Relaxed structures: La3Pt2NiIn3

Films of La3Pt2NiIn3 with (10-10) faces were cut to different thicknesses. Each has the bulk's composition, and bare surfaces. Indices refer to the conventional cell of the ordered crystal (P-62m). The in-plane lattice was held at the bulk's, and all atoms relaxed.

The (10-10) surface of La3Pt2NiIn3 (P-62m), 6.6 Å film, relaxed in r2SCAN:
9
Lattice="7.6861 0 0 0 4.1244 0 0 0 18.4417" pbc="T T F"
La 5.518 0 6.659
Pt 7.611 2.062 7.269
In 2.884 2.062 7.536
La 0.733 0 9.221
Ni 3.943 0 9.221
In 5.57 2.062 9.221
In 2.884 2.062 10.906
Pt 7.611 2.062 11.173
La 5.518 0 11.783

The (10-10) surface of La3Pt2NiIn3 (P-62m), 6.6 Å film, relaxed in PBEsol:
9
Lattice="7.5816 0 0 0 4.0918 0 0 0 18.4417" pbc="T T F"
La 5.464 0 6.681
Pt 7.518 2.046 7.272
In 2.837 2.046 7.545
La 0.695 0 9.221
Ni 3.867 0 9.221
In 5.498 2.046 9.221
In 2.837 2.046 10.897
Pt 7.518 2.046 11.17
La 5.464 0 11.761

The (10-10) surface of La3Pt2NiIn3 (P-62m), 6.6 Å film, relaxed in r2SCAN+rVV10:
9
Lattice="7.6448 0 0 0 4.1065 0 0 0 18.4417" pbc="T T F"
La 5.492 0 6.655
Pt 7.577 2.053 7.27
In 2.867 2.053 7.543
La 0.72 0 9.221
Ni 3.912 0 9.221
In 5.542 2.053 9.221
In 2.867 2.053 10.899
Pt 7.577 2.053 11.172
La 5.492 0 11.787

The (10-10) surface of La3Pt2NiIn3 (P-62m), 13.1 Å film, relaxed in r2SCAN:
18
Lattice="7.6861 0 0 0 4.1244 0 0 0 25.0077" pbc="T T F"
La 5.477 0 6.643
Pt 7.592 2.062 7.231
In 2.873 2.062 7.419
Ni 3.91 0 9.139
La 0.703 0 9.168
In 5.616 2.062 9.26
In 2.953 2.062 10.699
Pt 0.016 2.062 11.382
La 5.448 0 11.966
La 1.605 0 13.041
Pt 3.859 2.062 13.626
In 6.796 2.062 14.308
In 1.773 2.062 15.748
La 4.546 0 15.839
Ni 0.067 0 15.869
In 6.716 2.062 17.589
Pt 3.749 2.062 17.777
La 1.634 0 18.365

The (10-10) surface of La3Pt2NiIn3 (P-62m), 13.1 Å film, relaxed in PBEsol:
18
Lattice="7.5816 0 0 0 4.0918 0 0 0 25.0077" pbc="T T F"
La 5.436 0 6.709
Pt 7.502 2.046 7.283
In 2.828 2.046 7.478
La 0.686 0 9.221
Ni 3.842 0 9.178
In 5.548 2.046 9.299
In 2.901 2.046 10.744
Pt 0.011 2.046 11.405
La 5.363 0 11.959
La 1.572 0 13.049
Pt 3.802 2.046 13.603
In 6.692 2.046 14.264
In 1.758 2.046 15.709
Ni 0.051 0 15.83
La 4.477 0 15.787
In 6.619 2.046 17.53
Pt 3.711 2.046 17.724
La 1.645 0 18.298

The (10-10) surface of La3Pt2NiIn3 (P-62m), 13.1 Å film, relaxed in r2SCAN+rVV10:
18
Lattice="7.6448 0 0 0 4.1065 0 0 0 25.0077" pbc="T T F"
La 5.458 0 6.652
Pt 7.561 2.053 7.25
In 2.859 2.053 7.444
La 0.696 0 9.188
Ni 3.882 0 9.161
In 5.586 2.053 9.269
In 2.932 2.053 10.715
Pt 0.013 2.053 11.391
La 5.415 0 11.964
La 1.593 0 13.043
Pt 3.835 2.053 13.617
In 6.754 2.053 14.293
In 1.764 2.053 15.739
Ni 0.06 0 15.847
La 4.518 0 15.819
In 6.681 2.053 17.564
Pt 3.739 2.053 17.758
La 1.636 0 18.356

The (10-10) surface of La3Pt2NiIn3 (P-62m), 19.7 Å film, relaxed in r2SCAN:
27
Lattice="7.6861 0 0 0 4.1244 0 0 0 31.5737" pbc="T T F"
La 5.466 0 6.601
Pt 7.586 2.062 7.181
In 2.866 2.062 7.351
La 0.699 0 9.118
Ni 3.91 0 9.093
In 5.616 2.062 9.218
In 2.94 2.062 10.648
Pt 0.02 2.062 11.349
La 5.447 0 11.921
La 1.604 0 13.017
Pt 3.849 2.062 13.578
In 6.804 2.062 14.22
La 4.512 0 15.787
Ni 7.68 0 15.787
In 1.799 2.062 15.787
In 6.804 2.062 17.354
Pt 3.849 2.062 17.996
La 1.604 0 18.557
La 5.447 0 19.653
Pt 0.02 2.062 20.224
In 2.94 2.062 20.925
In 5.616 2.062 22.356
La 0.699 0 22.456
Ni 3.91 0 22.481
In 2.866 2.062 24.222
Pt 7.586 2.062 24.393
La 5.466 0 24.973

The (10-10) surface of La3Pt2NiIn3 (P-62m), 19.7 Å film, relaxed in PBEsol:
27
Lattice="7.5816 0 0 0 4.0918 0 0 0 31.5737" pbc="T T F"
La 5.43 0 6.716
Pt 7.498 2.046 7.281
In 2.826 2.046 7.464
La 0.685 0 9.218
Ni 3.843 0 9.178
In 5.55 2.046 9.306
In 2.892 2.046 10.742
Pt 0.017 2.046 11.412
La 5.363 0 11.964
La 1.572 0 13.067
Pt 3.792 2.046 13.605
In 6.695 2.046 14.228
La 4.454 0 15.787
Ni 7.575 0 15.787
In 1.791 2.046 15.787
In 6.695 2.046 17.346
Pt 3.792 2.046 17.968
La 1.572 0 18.507
La 5.363 0 19.61
Pt 0.017 2.046 20.161
In 2.892 2.046 20.831
In 5.55 2.046 22.268
La 0.685 0 22.356
Ni 3.843 0 22.396
In 2.826 2.046 24.11
Pt 7.498 2.046 24.292
La 5.43 0 24.858

The (10-10) surface of La3Pt2NiIn3 (P-62m), 19.7 Å film, relaxed in r2SCAN+rVV10:
27
Lattice="7.6448 0 0 0 4.1065 0 0 0 31.5737" pbc="T T F"
La 5.45 0 6.629
Pt 7.556 2.053 7.219
In 2.853 2.053 7.4
Ni 3.883 0 9.134
La 0.691 0 9.158
In 5.588 2.053 9.246
In 2.921 2.053 10.684
Pt 0.017 2.053 11.375
La 5.415 0 11.938
La 1.593 0 13.035
Pt 3.826 2.053 13.589
In 6.762 2.053 14.226
La 4.487 0 15.787
Ni 7.641 0 15.787
In 1.792 2.053 15.787
In 6.762 2.053 17.347
Pt 3.826 2.053 17.984
La 1.593 0 18.539
La 5.415 0 19.636
Pt 0.017 2.053 20.199
In 2.921 2.053 20.89
In 5.588 2.053 22.328
La 0.691 0 22.416
Ni 3.883 0 22.439
In 2.853 2.053 24.173
Pt 7.556 2.053 24.354
La 5.45 0 24.944
